Relaxed crystal structures

Ti2FeCd2 (I4/mmm), relaxed in r2SCAN:
{"group": "I4/mmm", "cell": {"a": 3.1, "c": 17.858}, "sites": [["Fe", "2a", 0, 0, 0], ["Ti", "4e", 0, 0, 0.4218], ["Cd", "4e", 0, 0, 0.1923]]}

Ti2FeHg2 (I4/mmm), relaxed in r2SCAN:
{"group": "I4/mmm", "cell": {"a": 3.146, "c": 17.49}, "sites": [["Fe", "2a", 0, 0, 0], ["Ti", "4e", 0, 0, 0.4203], ["Hg", "4e", 0, 0, 0.189]]}

Ti2FeIn2 (I4/mmm), relaxed in r2SCAN:
{"group": "I4/mmm", "cell": {"a": 3.054, "c": 19.638}, "sites": [["Fe", "2a", 0, 0, 0], ["Ti", "4e", 0, 0, 0.4265], ["In", "4e", 0, 0, 0.18]]}

Ti4Fe3Hg2 (I4/mmm), relaxed in r2SCAN:
{"group": "I4/mmm", "cell": {"a": 3.01, "c": 30.934}, "sites": [["Fe", "2a", 0, 0, 0], ["Fe", "4e", 0, 0, 0.0974], ["Ti", "4e", 0, 0, 0.4524], ["Ti", "4e", 0, 0, 0.3572], ["Hg", "4e", 0, 0, 0.2113]]}

Ti3Fe2Hg2 (I4/mmm), relaxed in r2SCAN:
{"group": "I4/mmm", "cell": {"a": 3.058, "c": 24.297}, "sites": [["Ti", "2a", 0, 0, 0], ["Fe", "4e", 0, 0, 0.4375], ["Ti", "4e", 0, 0, 0.1195], ["Hg", "4e", 0, 0, 0.2972]]}

Ti4Fe3Hg3 (P4/mmm), relaxed in r2SCAN:
{"group": "P4/mmm", "cell": {"a": 3.003, "c": 18.128}, "sites": [["Fe", "1a", 0, 0, 0], ["Ti", "2h", 0.5, 0.5, 0.0811], ["Fe", "2g", 0, 0, 0.166], ["Ti", "2h", 0.5, 0.5, 0.2435], ["Hg", "2g", 0, 0, 0.3629], ["Hg", "1d", 0.5, 0.5, 0.5]]}

Ti4Fe3Cd2 (I4/mmm), relaxed in r2SCAN:
{"group": "I4/mmm", "cell": {"a": 2.996, "c": 31.041}, "sites": [["Fe", "2a", 0, 0, 0], ["Fe", "4e", 0, 0, 0.0977], ["Ti", "4e", 0, 0, 0.4524], ["Ti", "4e", 0, 0, 0.3577], ["Cd", "4e", 0, 0, 0.2136]]}

Ti5Fe4In2 (Cmmm), relaxed in r2SCAN:
{"group": "Cmmm", "cell": {"a": 3.005, "b": 37.672, "c": 3.04}, "sites": [["Ti", "2a", 0, 0, 0], ["Ti", "4i", 0, 0.0788, 0], ["Ti", "4i", 0, 0.1568, 0], ["Fe", "4j", 0, 0.4605, 0.5], ["Fe", "4j", 0, 0.3807, 0.5], ["In", "4j", 0, 0.2861, 0.5]]}

Ti5Fe4Tl2 (Cmmm), relaxed in r2SCAN:
{"group": "Cmmm", "cell": {"a": 3.031, "b": 38.23, "c": 3.045}, "sites": [["Ti", "2a", 0, 0, 0], ["Ti", "4i", 0, 0.0774, 0], ["Ti", "4i", 0, 0.154, 0], ["Fe", "4j", 0, 0.4611, 0.5], ["Fe", "4j", 0, 0.3825, 0.5], ["Tl", "4j", 0, 0.2873, 0.5]]}

Ti5Fe4Hg2 (I4/mmm), relaxed in r2SCAN:
{"group": "I4/mmm", "cell": {"a": 3.019, "c": 36.694}, "sites": [["Ti", "2a", 0, 0, 0], ["Ti", "4e", 0, 0, 0.0809], ["Ti", "4e", 0, 0, 0.1611], ["Fe", "4e", 0, 0, 0.4593], ["Fe", "4e", 0, 0, 0.3772], ["Hg", "4e", 0, 0, 0.2821]]}

Ti6Fe5In2 (Cmmm), relaxed in r2SCAN:
{"group": "Cmmm", "cell": {"a": 3.006, "b": 43.628, "c": 3.031}, "sites": [["Fe", "2a", 0, 0, 0], ["Fe", "4i", 0, 0.0681, 0], ["Fe", "4i", 0, 0.1371, 0], ["Ti", "4j", 0, 0.4658, 0.5], ["Ti", "4j", 0, 0.3978, 0.5], ["Ti", "4j", 0, 0.3304, 0.5], ["In", "4i", 0, 0.2189, 0]]}

Ti6Fe5In2 (Cmmm), relaxed in PBEsol:
{"group": "Cmmm", "cell": {"a": 2.909, "b": 43.435, "c": 2.929}, "sites": [["Fe", "2a", 0, 0, 0], ["Fe", "4i", 0, 0.0671, 0], ["Fe", "4i", 0, 0.1345, 0], ["Ti", "4j", 0, 0.4664, 0.5], ["Ti", "4j", 0, 0.3991, 0.5], ["Ti", "4j", 0, 0.3315, 0.5], ["In", "4i", 0, 0.2188, 0]]}

Ti6Fe5In2 (I4/mmm), relaxed in r2SCAN:
{"group": "I4/mmm", "cell": {"a": 2.999, "c": 43.94}, "sites": [["Fe", "2a", 0, 0, 0], ["Fe", "4e", 0, 0, 0.0688], ["Fe", "4e", 0, 0, 0.235], ["Ti", "4e", 0, 0, 0.4664], ["Ti", "4e", 0, 0, 0.3994], ["Ti", "4e", 0, 0, 0.3005], ["In", "4e", 0, 0, 0.1504]]}

Ti6Fe5In2 (R-3m), relaxed in r2SCAN:
{"group": "R-3m", "cell": {"a": 4.428, "c": 35.127}, "sites": [["Fe", "3a", 0, 0, 0], ["Ti", "6c", 0, 0, 0.0702], ["Fe", "6c", 0, 0, 0.1519], ["In", "6c", 0, 0, 0.2297], ["Ti", "6c", 0, 0, 0.3112], ["Fe", "6c", 0, 0, 0.3853], ["Ti", "6c", 0, 0, 0.4634]]}
